Relaxed structures from a DFT study of As on C's site at the coherent twin boundary on (111) in C (Fd-3m)

They can include metastable forms and reference structures, such as a clean host or a free molecule. Learned potentials proposed many of the starting structures, and made any amorphous part.

A guest at one site (AsC431, charge +1), relaxed in r2SCAN:
432
Lattice="7.5515 -4.3599 0 0 8.7197 0 0 0 37.0507" pbc="T T T"
C 3.771 -2.177 1.484
C 6.291 -2.179 1.488
C 0 0 1.494
C 2.52 0.001 1.488
C 5.035 0 1.49
C 1.261 2.181 1.488
C 3.781 2.182 1.484
C 6.293 2.177 1.488
C 0 4.354 1.484
C 2.517 4.36 1.49
C 5.032 4.361 1.488
C 1.259 6.537 1.488
C 5.024 -2.901 1.992
C 1.261 -0.728 2.003
C 3.775 -0.725 2.003
C 6.292 -0.729 2.003
C 0 1.455 2.003
C 2.528 1.459 1.992
C 5.036 1.453 2.003
C 1.26 3.631 2.003
C 3.777 3.634 2.003
C 6.291 3.632 2.003
C 0 5.801 1.992
C 2.516 5.813 2.003
C 5.014 -2.895 3.521
C 1.268 -0.732 3.545
C 3.776 -0.723 3.547
C 6.29 -0.729 3.547
C 0 1.463 3.545
C 2.538 1.465 3.521
C 5.038 1.451 3.547
C 1.262 3.631 3.547
C 3.776 3.636 3.547
C 6.284 3.628 3.545
C 0 5.789 3.521
C 2.515 5.811 3.547
C 6.257 -3.612 4.027
C 1.296 0.747 4.027
C 0 7.224 4.027
C 2.521 -1.456 4.064
C 5.028 -1.447 4.061
C 3.785 0.729 4.061
C 6.291 0.717 4.061
C 0 2.91 4.064
C 2.524 2.913 4.061
C 5.031 2.904 4.064
C 1.261 5.077 4.061
C 3.767 5.089 4.061
C 6.115 -3.531 5.543
C 1.437 0.829 5.543
C 0 7.061 5.543
C 2.521 -1.456 5.61
C 5.014 -1.429 5.616
C 3.808 0.732 5.616
C 6.282 0.696 5.616
C 0 2.91 5.61
C 2.538 2.931 5.616
C 5.031 2.904 5.61
C 1.27 5.056 5.616
C 3.744 5.092 5.616
C 3.768 -2.176 6.137
C 6.256 -2.137 6.13
As 0 0 6.136
C 2.573 0.01 6.13
C 5.035 0 6.134
C 6.274 2.126 6.13
C 1.296 2.223 6.13
C 3.784 2.184 6.137
C 0 4.351 6.137
C 2.517 4.36 6.134
C 4.979 4.37 6.13
C 1.278 6.486 6.13
C 3.771 -2.177 7.686
C 6.283 -2.176 7.692
C 2.526 0.006 7.692
C 5.035 0 7.685
C 1.269 2.184 7.692
C 3.781 2.183 7.686
C 6.295 2.169 7.692
C 0 4.353 7.686
C 2.517 4.36 7.685
C 5.026 4.366 7.692
C 1.257 6.529 7.692
C 0 0 7.899
C 5.028 -2.903 8.21
C 3.778 -0.726 8.208
C 6.291 -0.726 8.208
C 2.524 1.457 8.21
C 5.035 1.45 8.208
C 1.261 3.634 8.208
C 3.774 3.634 8.208
C 0 5.806 8.21
C 2.517 5.81 8.208
C 1.28 -0.739 8.259
C 0 1.477 8.259
C 6.272 3.621 8.259
C 5.034 -2.907 9.782
C 1.275 -0.736 9.81
C 3.779 -0.727 9.779
C 6.292 -0.724 9.779
C 0 1.472 9.81
C 2.518 1.453 9.782
C 5.033 1.451 9.779
C 1.26 3.635 9.779
C 3.773 3.633 9.779
C 6.277 3.624 9.81
C 0 5.812 9.782
C 2.519 5.811 9.779
C 3.777 -2.181 10.296
C 6.29 -2.174 10.307
C 0 0 10.315
C 2.525 0 10.307
C 5.035 0 10.296
C 1.263 2.186 10.307
C 3.775 2.179 10.296
C 6.29 2.173 10.307
C 0 4.36 10.296
C 2.517 4.36 10.296
C 5.027 4.36 10.307
C 1.262 6.533 10.307
C 3.776 -2.18 11.838
C 6.29 -2.178 11.843
C 0 0 11.846
C 2.521 0.001 11.843
C 5.035 0 11.838
C 1.262 2.182 11.843
C 3.776 2.18 11.838
C 6.292 2.176 11.843
C 0 4.359 11.838
C 2.517 4.36 11.838
C 5.031 4.361 11.843
C 1.26 6.536 11.843
C 6.291 -3.632 12.355
C 2.518 -1.454 12.353
C 5.033 -1.453 12.354
C 1.261 0.727 12.355
C 3.778 0.727 12.354
C 6.293 0.725 12.354
C 0 2.907 12.353
C 2.519 2.907 12.354
C 5.034 2.906 12.353
C 1.259 5.084 12.354
C 3.774 5.087 12.354
C 0 7.264 12.355
C 6.292 -3.633 13.893
C 2.518 -1.454 13.893
C 5.034 -1.453 13.893
C 1.26 0.727 13.893
C 3.777 0.727 13.893
C 6.293 0.725 13.893
C 0 2.907 13.893
C 2.518 2.907 13.893
C 5.034 2.906 13.893
C 1.259 5.085 13.893
C 3.775 5.087 13.893
C 0 7.265 13.893
C 5.034 -2.906 14.405
C 1.259 -0.727 14.405
C 3.776 -0.727 14.405
C 6.293 -0.727 14.405
C 0 1.453 14.405
C 2.518 1.453 14.405
C 5.035 1.453 14.405
C 1.259 3.633 14.405
C 3.776 3.633 14.405
C 6.293 3.633 14.405
C 0 5.812 14.405
C 2.517 5.813 14.405
C 5.034 -2.907 15.944
C 1.259 -0.727 15.944
C 3.776 -0.727 15.944
C 6.293 -0.727 15.944
C 0 1.453 15.944
C 2.518 1.453 15.944
C 5.035 1.453 15.944
C 1.259 3.633 15.944
C 3.776 3.633 15.944
C 6.293 3.633 15.944
C 0 5.813 15.944
C 2.517 5.813 15.944
C 3.776 -2.18 16.457
C 6.293 -2.18 16.457
C 0 0 16.456
C 2.517 0 16.457
C 5.035 0 16.457
C 1.259 2.18 16.457
C 3.776 2.18 16.457
C 6.293 2.18 16.457
C 0 4.359 16.457
C 2.517 4.36 16.457
C 5.035 4.36 16.457
C 1.259 6.539 16.457
C 3.776 -2.18 17.996
C 6.293 -2.18 17.996
C 0 0 17.996
C 2.517 0 17.996
C 5.035 0 17.996
C 1.259 2.18 17.996
C 3.776 2.18 17.996
C 6.293 2.18 17.996
C 0 4.359 17.996
C 2.517 4.36 17.996
C 5.035 4.36 17.996
C 1.259 6.539 17.996
C 6.293 -3.634 18.508
C 2.517 -1.454 18.508
C 5.035 -1.454 18.508
C 1.259 0.726 18.508
C 3.776 0.726 18.508
C 6.293 0.726 18.508
C 0 2.906 18.508
C 2.517 2.906 18.508
C 5.035 2.906 18.508
C 1.259 5.086 18.508
C 3.776 5.086 18.508
C 0 7.266 18.508
C 6.293 -3.634 20.047
C 2.517 -1.454 20.047
C 5.035 -1.454 20.047
C 1.259 0.726 20.047
C 3.776 0.726 20.047
C 6.293 0.726 20.047
C 0 2.906 20.047
C 2.517 2.906 20.047
C 5.035 2.906 20.047
C 1.259 5.086 20.047
C 3.776 5.086 20.047
C 0 7.266 20.047
C 5.035 -2.907 20.56
C 1.259 -0.727 20.56
C 3.776 -0.727 20.56
C 6.293 -0.727 20.56
C 0 1.453 20.56
C 2.517 1.453 20.56
C 5.035 1.453 20.56
C 1.259 3.633 20.56
C 3.776 3.633 20.56
C 6.293 3.633 20.56
C 0 5.813 20.56
C 2.517 5.813 20.56
C 5.035 -2.907 22.099
C 1.259 -0.727 22.099
C 3.776 -0.727 22.099
C 6.293 -0.727 22.099
C 0 1.453 22.099
C 2.517 1.453 22.099
C 5.035 1.453 22.099
C 1.259 3.633 22.099
C 3.776 3.633 22.099
C 6.293 3.633 22.099
C 0 5.813 22.099
C 2.517 5.813 22.099
C 3.776 -2.18 22.611
C 6.293 -2.18 22.611
C 0 0 22.611
C 2.517 0 22.611
C 5.035 0 22.611
C 1.259 2.18 22.611
C 3.776 2.18 22.611
C 6.293 2.18 22.611
C 0 4.36 22.611
C 2.517 4.36 22.611
C 5.035 4.36 22.611
C 1.259 6.539 22.611
C 3.776 -2.18 24.15
C 6.293 -2.18 24.15
C 0 0 24.15
C 2.517 0 24.15
C 5.035 0 24.15
C 1.259 2.18 24.15
C 3.776 2.18 24.15
C 6.293 2.18 24.15
C 0 4.36 24.15
C 2.517 4.36 24.15
C 5.035 4.36 24.15
C 1.259 6.539 24.15
C 6.293 -3.634 24.662
C 2.517 -1.454 24.662
C 5.035 -1.454 24.662
C 1.259 0.726 24.662
C 3.776 0.726 24.662
C 6.293 0.726 24.662
C 0 2.906 24.662
C 2.517 2.906 24.662
C 5.035 2.906 24.662
C 1.259 5.086 24.662
C 3.776 5.086 24.662
C 0 7.266 24.662
C 6.293 -3.634 26.2
C 2.517 -1.454 26.2
C 5.035 -1.454 26.2
C 1.259 0.726 26.2
C 3.776 0.726 26.2
C 6.293 0.726 26.2
C 0 2.906 26.2
C 2.517 2.906 26.2
C 5.035 2.906 26.2
C 1.259 5.086 26.2
C 3.776 5.086 26.2
C 0 7.266 26.2
C 5.035 -2.907 26.716
C 1.259 -0.727 26.716
C 3.776 -0.727 26.716
C 6.293 -0.727 26.716
C 0 1.453 26.716
C 2.517 1.453 26.716
C 5.035 1.453 26.716
C 1.259 3.633 26.716
C 3.776 3.633 26.716
C 6.293 3.633 26.716
C 0 5.813 26.716
C 2.517 5.813 26.716
C 5.035 -2.907 28.279
C 1.259 -0.727 28.279
C 3.776 -0.727 28.279
C 6.293 -0.727 28.279
C 0 1.453 28.279
C 2.517 1.453 28.279
C 5.035 1.453 28.279
C 1.259 3.633 28.279
C 3.776 3.633 28.279
C 6.293 3.633 28.279
C 0 5.813 28.279
C 2.517 5.813 28.279
C 6.293 -3.634 28.795
C 2.517 -1.454 28.795
C 5.035 -1.454 28.795
C 1.259 0.726 28.795
C 3.776 0.726 28.795
C 6.293 0.726 28.795
C 0 2.906 28.795
C 2.517 2.906 28.795
C 5.035 2.906 28.795
C 1.259 5.086 28.795
C 3.776 5.086 28.795
C 0 7.266 28.795
C 6.293 -3.634 30.333
C 2.517 -1.454 30.333
C 5.035 -1.454 30.333
C 1.259 0.726 30.333
C 3.776 0.726 30.333
C 6.293 0.726 30.333
C 0 2.906 30.333
C 2.517 2.906 30.333
C 5.035 2.906 30.333
C 1.259 5.086 30.333
C 3.776 5.086 30.333
C 0 7.266 30.333
C 3.776 -2.18 30.845
C 6.293 -2.18 30.845
C 0 0 30.845
C 2.517 0 30.845
C 5.035 0 30.845
C 1.259 2.18 30.845
C 3.776 2.18 30.845
C 6.293 2.18 30.845
C 0 4.36 30.845
C 2.517 4.36 30.845
C 5.035 4.36 30.845
C 1.259 6.539 30.845
C 3.776 -2.18 32.384
C 6.293 -2.18 32.384
C 0 0 32.384
C 2.517 0 32.384
C 5.035 0 32.384
C 1.259 2.18 32.384
C 3.776 2.18 32.384
C 6.293 2.18 32.384
C 0 4.36 32.384
C 2.517 4.36 32.384
C 5.035 4.36 32.384
C 1.259 6.539 32.384
C 5.035 -2.907 32.897
C 1.259 -0.727 32.896
C 3.776 -0.727 32.897
C 6.293 -0.727 32.897
C 0 1.453 32.896
C 2.517 1.453 32.897
C 5.035 1.453 32.897
C 1.259 3.633 32.897
C 3.776 3.633 32.897
C 6.293 3.633 32.896
C 0 5.813 32.897
C 2.517 5.813 32.897
C 5.035 -2.907 34.436
C 1.259 -0.727 34.435
C 3.776 -0.727 34.435
C 6.293 -0.727 34.435
C 0 1.453 34.435
C 2.517 1.453 34.436
C 5.035 1.453 34.435
C 1.259 3.633 34.435
C 3.776 3.633 34.435
C 6.293 3.633 34.435
C 0 5.813 34.436
C 2.517 5.813 34.435
C 6.293 -3.634 34.949
C 2.517 -1.453 34.947
C 5.034 -1.453 34.948
C 1.259 0.726 34.949
C 3.776 0.726 34.948
C 6.293 0.726 34.948
C 0 2.906 34.947
C 2.518 2.906 34.948
C 5.035 2.907 34.947
C 1.259 5.086 34.948
C 3.776 5.086 34.948
C 0 7.266 34.949
C 6.293 -3.634 36.488
C 2.517 -1.453 36.486
C 5.034 -1.453 36.487
C 1.259 0.726 36.488
C 3.777 0.727 36.487
C 6.293 0.725 36.487
C 0 2.905 36.486
C 2.518 2.907 36.487
C 5.036 2.907 36.486
C 1.259 5.085 36.487
C 3.775 5.087 36.487
C 0 7.266 36.488
C 3.773 -2.179 36.998
C 6.293 -2.18 37
C 0 0 37.002
C 2.518 0 37
C 5.035 0 37.001
C 1.259 2.18 37
C 3.779 2.181 36.998
C 6.293 2.179 37
C 0 4.356 36.998
C 2.517 4.36 37.001
C 5.034 4.36 37
C 1.259 6.539 37

A guest at one site (AsC431, charge +1), relaxed in r2SCAN:
432
Lattice="7.5515 -4.3599 0 0 8.7197 0 0 0 37.0507" pbc="T T T"
C 6.284 -2.175 1.478
C 2.523 -0.004 1.483
C 5.035 0 1.493
C 7.551 0 1.493
C 1.259 2.186 1.483
C 3.785 2.185 1.478
C 6.293 2.178 1.493
C 2.519 4.36 1.493
C 5.034 4.36 1.493
C 7.546 4.356 1.483
C 1.259 6.529 1.478
C 3.776 6.538 1.493
C 7.534 -2.897 1.978
C 3.779 -0.729 2.006
C 6.292 -0.726 2.006
C 2.535 1.463 1.978
C 5.036 1.453 2.006
C 1.259 3.636 2.006
C 3.777 3.634 2.006
C 6.29 3.631 2.006
C 0 5.811 2.006
C 2.518 5.811 2.006
C 5.033 5.813 2.006
C 1.259 7.972 1.978
C 7.529 -2.894 3.502
C 2.54 1.466 3.502
C 1.259 7.967 3.502
C 3.782 -0.731 3.552
C 6.292 -0.725 3.553
C 5.037 1.452 3.553
C 7.55 1.451 3.553
C 1.259 3.64 3.552
C 3.777 3.635 3.553
C 6.287 3.629 3.552
C 2.519 5.811 3.553
C 5.032 5.812 3.553
C 1.259 0.726 3.853
C 2.527 -1.458 4.067
C 5.04 -1.457 4.073
C 3.785 0.72 4.067
C 6.293 0.726 4.072
C 0.001 2.917 4.067
C 2.516 2.917 4.067
C 5.03 2.903 4.073
C 7.542 2.902 4.067
C 1.259 5.092 4.073
C 3.776 5.086 4.072
C 6.284 5.08 4.067
C 5.042 -1.458 5.623
C 7.533 -1.401 5.63
As 1.259 0.726 5.619
C 3.832 0.716 5.63
C 6.293 0.726 5.625
C 5.027 2.902 5.623
C 7.515 2.863 5.63
C 2.536 2.959 5.63
C 1.259 5.095 5.623
C 3.776 5.086 5.625
C 6.238 5.076 5.63
C 2.554 7.223 5.63
C 6.289 -2.178 6.15
C 5.067 -0.006 6.144
C 7.54 0.03 6.144
C 3.78 2.181 6.15
C 6.272 2.154 6.144
C 2.529 4.39 6.144
C 5.002 4.354 6.144
C 1.259 6.535 6.15
C 3.797 6.514 6.144
C 2.695 -0.103 6.216
C 1.259 2.384 6.216
C 7.374 4.257 6.216
C 6.29 -2.178 7.695
C 2.554 -0.022 7.73
C 5.044 -0.003 7.697
C 7.549 0.009 7.697
C 1.259 2.221 7.73
C 3.779 2.181 7.695
C 6.286 2.173 7.697
C 7.515 4.338 7.73
C 2.52 4.369 7.697
C 5.025 4.357 7.697
C 1.259 6.535 7.695
C 3.783 6.532 7.697
C 7.543 -2.902 8.216
C 3.797 -0.739 8.24
C 6.296 -0.725 8.215
C 5.035 1.449 8.215
C 2.526 1.458 8.216
C 7.548 1.454 8.215
C 3.773 3.635 8.215
C 6.272 3.621 8.24
C 1.259 3.656 8.24
C 2.521 5.814 8.215
C 5.034 5.808 8.215
C 1.259 7.983 8.216
C 7.55 -2.906 9.783
C 3.786 -0.733 9.793
C 6.296 -0.727 9.783
C 2.519 1.454 9.783
C 5.034 1.45 9.783
C 7.55 1.455 9.783
C 1.259 3.644 9.793
C 3.773 3.633 9.783
C 6.283 3.627 9.793
C 2.519 5.814 9.783
C 5.035 5.81 9.783
C 1.259 7.99 9.783
C 6.293 -2.18 10.299
C 2.52 -0.002 10.299
C 5.038 -0.002 10.304
C 7.551 0.003 10.304
C 1.259 2.182 10.299
C 3.776 2.179 10.299
C 6.29 2.177 10.304
C 2.518 4.363 10.304
C 5.031 4.358 10.304
C 7.549 4.358 10.299
C 1.259 6.539 10.299
C 3.779 6.537 10.304
C 6.293 -2.181 11.838
C 0 -0.001 11.838
C 2.518 -0.001 11.838
C 5.036 0 11.841
C 7.551 0.001 11.841
C 1.259 2.18 11.838
C 3.776 2.179 11.838
C 6.292 2.178 11.841
C 2.518 4.361 11.841
C 5.033 4.359 11.841
C 1.259 6.539 11.838
C 3.777 6.538 11.841
C 6.293 -3.634 12.351
C 2.518 -1.454 12.351
C 5.035 -1.454 12.352
C 1.259 0.726 12.35
C 3.776 0.726 12.351
C 6.293 0.726 12.355
C 0 2.906 12.351
C 2.517 2.906 12.351
C 5.034 2.906 12.352
C 1.259 5.087 12.352
C 3.776 5.086 12.355
C 0 7.266 12.351
C 6.293 -3.634 13.89
C 2.517 -1.454 13.89
C 5.035 -1.454 13.891
C 1.259 0.726 13.89
C 3.776 0.726 13.89
C 6.293 0.726 13.892
C 0 2.906 13.89
C 2.517 2.906 13.89
C 5.034 2.906 13.891
C 1.259 5.086 13.891
C 3.776 5.086 13.892
C 0 7.266 13.89
C 5.035 -2.907 14.404
C 1.259 -0.727 14.403
C 3.776 -0.727 14.403
C 6.293 -0.727 14.404
C 0 1.453 14.403
C 2.517 1.453 14.403
C 5.034 1.453 14.404
C 1.259 3.633 14.403
C 3.776 3.632 14.404
C 6.293 3.633 14.403
C 0 5.813 14.404
C 2.517 5.813 14.404
C 5.035 -2.907 15.943
C 1.259 -0.727 15.942
C 3.776 -0.727 15.942
C 6.293 -0.727 15.943
C 0 1.453 15.942
C 2.517 1.453 15.942
C 5.034 1.453 15.943
C 1.259 3.633 15.942
C 3.776 3.632 15.943
C 6.293 3.633 15.942
C 0 5.813 15.943
C 2.517 5.813 15.943
C 3.776 -2.18 16.455
C 6.293 -2.181 16.455
C 0 -0.001 16.455
C 2.517 -0.001 16.455
C 5.034 -0.001 16.455
C 1.259 2.179 16.455
C 3.776 2.179 16.455
C 6.293 2.179 16.455
C 0 4.359 16.455
C 2.517 4.359 16.455
C 5.035 4.359 16.455
C 1.259 6.539 16.455
C 3.776 -2.18 17.994
C 6.293 -2.181 17.994
C 0 -0.001 17.994
C 2.517 -0.001 17.994
C 5.034 -0.001 17.994
C 1.259 2.179 17.994
C 3.776 2.179 17.994
C 6.293 2.179 17.994
C 0 4.359 17.994
C 2.517 4.359 17.994
C 5.035 4.359 17.994
C 1.259 6.539 17.994
C 6.293 -3.634 18.506
C 2.517 -1.454 18.506
C 5.035 -1.454 18.506
C 1.259 0.726 18.506
C 3.776 0.726 18.506
C 6.293 0.726 18.506
C 0 2.906 18.506
C 2.517 2.906 18.506
C 5.034 2.906 18.506
C 1.259 5.086 18.506
C 3.776 5.086 18.506
C 0 7.266 18.506
C 6.293 -3.634 20.045
C 2.517 -1.454 20.045
C 5.035 -1.454 20.045
C 1.259 0.726 20.045
C 3.776 0.726 20.045
C 6.293 0.726 20.045
C 0 2.906 20.045
C 2.517 2.906 20.045
C 5.035 2.906 20.045
C 1.259 5.086 20.045
C 3.776 5.086 20.045
C 0 7.266 20.045
C 5.035 -2.907 20.558
C 1.259 -0.727 20.558
C 3.776 -0.727 20.558
C 6.293 -0.727 20.558
C 0 1.453 20.558
C 2.517 1.453 20.558
C 5.035 1.453 20.558
C 1.259 3.633 20.558
C 3.776 3.633 20.558
C 6.293 3.633 20.558
C 0 5.813 20.558
C 2.517 5.813 20.558
C 5.035 -2.907 22.097
C 1.259 -0.727 22.097
C 3.776 -0.727 22.097
C 6.293 -0.727 22.097
C 0 1.453 22.097
C 2.517 1.453 22.097
C 5.035 1.453 22.097
C 1.259 3.633 22.097
C 3.776 3.633 22.097
C 6.293 3.633 22.097
C 0 5.813 22.097
C 2.517 5.813 22.097
C 3.776 -2.18 22.609
C 6.293 -2.18 22.609
C 0 -0.001 22.609
C 2.517 -0.001 22.609
C 5.035 -0.001 22.609
C 1.259 2.179 22.609
C 3.776 2.179 22.609
C 6.293 2.179 22.609
C 0 4.359 22.609
C 2.517 4.359 22.609
C 5.035 4.359 22.609
C 1.259 6.539 22.609
C 3.776 -2.18 24.148
C 6.293 -2.18 24.148
C 0 0 24.148
C 2.517 0 24.148
C 5.035 0 24.148
C 1.259 2.179 24.148
C 3.776 2.179 24.148
C 6.293 2.179 24.148
C 0 4.359 24.148
C 2.517 4.359 24.148
C 5.035 4.359 24.148
C 1.259 6.539 24.148
C 6.293 -3.634 24.661
C 2.517 -1.454 24.661
C 5.035 -1.454 24.661
C 1.259 0.726 24.661
C 3.776 0.726 24.661
C 6.293 0.726 24.661
C 0 2.906 24.661
C 2.517 2.906 24.661
C 5.035 2.906 24.661
C 1.259 5.086 24.661
C 3.776 5.086 24.661
C 0 7.266 24.661
C 6.293 -3.634 26.198
C 2.517 -1.454 26.198
C 5.035 -1.454 26.198
C 1.259 0.726 26.198
C 3.776 0.726 26.198
C 6.293 0.726 26.198
C 0 2.906 26.198
C 2.517 2.906 26.198
C 5.035 2.906 26.198
C 1.259 5.086 26.198
C 3.776 5.086 26.198
C 0 7.266 26.198
C 5.035 -2.907 26.714
C 1.259 -0.727 26.714
C 3.776 -0.727 26.714
C 6.293 -0.727 26.714
C 0 1.453 26.714
C 2.517 1.453 26.714
C 5.035 1.453 26.714
C 1.259 3.633 26.714
C 3.776 3.633 26.714
C 6.293 3.633 26.714
C 0 5.813 26.714
C 2.517 5.813 26.714
C 5.035 -2.907 28.277
C 1.259 -0.727 28.277
C 3.776 -0.727 28.277
C 6.293 -0.727 28.277
C 0 1.453 28.277
C 2.517 1.453 28.277
C 5.035 1.453 28.277
C 1.259 3.633 28.277
C 3.776 3.633 28.277
C 6.293 3.633 28.277
C 0 5.813 28.277
C 2.517 5.813 28.277
C 6.293 -3.634 28.793
C 2.517 -1.454 28.793
C 5.035 -1.454 28.793
C 1.259 0.726 28.793
C 3.776 0.726 28.793
C 6.293 0.726 28.793
C 0 2.906 28.793
C 2.517 2.906 28.793
C 5.035 2.906 28.793
C 1.259 5.086 28.793
C 3.776 5.086 28.793
C 0 7.266 28.793
C 6.293 -3.634 30.331
C 2.517 -1.454 30.331
C 5.035 -1.454 30.331
C 1.259 0.726 30.331
C 3.776 0.726 30.331
C 6.293 0.726 30.331
C 0 2.906 30.331
C 2.517 2.906 30.331
C 5.035 2.906 30.331
C 1.259 5.086 30.331
C 3.776 5.086 30.331
C 0 7.266 30.331
C 3.776 -2.18 30.843
C 6.293 -2.18 30.844
C 0 0 30.844
C 2.517 0 30.843
C 5.035 0 30.843
C 1.259 2.179 30.844
C 3.776 2.179 30.844
C 6.293 2.179 30.843
C 0 4.359 30.843
C 2.517 4.359 30.843
C 5.035 4.359 30.843
C 1.259 6.539 30.844
C 3.776 -2.18 32.382
C 6.293 -2.18 32.383
C 0 0 32.382
C 2.517 0 32.382
C 5.035 0 32.382
C 1.259 2.179 32.382
C 3.776 2.18 32.383
C 6.293 2.179 32.382
C 0 4.359 32.382
C 2.518 4.359 32.382
C 5.035 4.359 32.382
C 1.259 6.539 32.383
C 5.034 -2.907 32.895
C 1.259 -0.727 32.895
C 3.776 -0.727 32.894
C 6.293 -0.727 32.895
C 0 1.453 32.895
C 2.517 1.453 32.895
C 5.035 1.453 32.895
C 1.259 3.632 32.894
C 3.776 3.633 32.895
C 6.293 3.633 32.894
C 0 5.812 32.895
C 2.518 5.812 32.895
C 5.034 -2.907 34.434
C 1.259 -0.727 34.434
C 3.776 -0.727 34.433
C 6.293 -0.727 34.434
C 0 1.453 34.434
C 2.518 1.453 34.434
C 5.035 1.453 34.434
C 1.259 3.632 34.433
C 3.777 3.633 34.434
C 6.293 3.633 34.433
C 0 5.812 34.434
C 2.518 5.812 34.434
C 6.292 -3.634 34.946
C 2.518 -1.454 34.946
C 5.033 -1.453 34.946
C 1.259 0.726 34.947
C 3.777 0.726 34.946
C 6.293 0.726 34.947
C 0 2.907 34.946
C 2.518 2.907 34.946
C 5.036 2.907 34.946
C 1.259 5.084 34.946
C 3.776 5.086 34.947
C 0 7.265 34.946
C 6.291 -3.633 36.485
C 5.032 -1.453 36.484
C 7.55 -1.452 36.485
C 1.259 0.726 36.487
C 3.778 0.727 36.485
C 6.293 0.726 36.488
C 2.519 2.907 36.485
C 5.037 2.907 36.484
C 1.259 5.083 36.484
C 3.776 5.086 36.488
C 0 7.264 36.485
C 2.518 7.264 36.485
C 3.776 -2.181 37.001
C 6.288 -2.177 36.994
C 2.52 -0.002 36.996
C 5.035 0 37.001
C 1.259 2.182 36.996
C 3.781 2.182 36.994
C 6.293 2.179 37.001
C 0 4.359 37.001
C 2.518 4.359 37.001
C 5.034 4.36 37.001
C 7.55 4.358 36.996
C 1.259 6.533 36.994
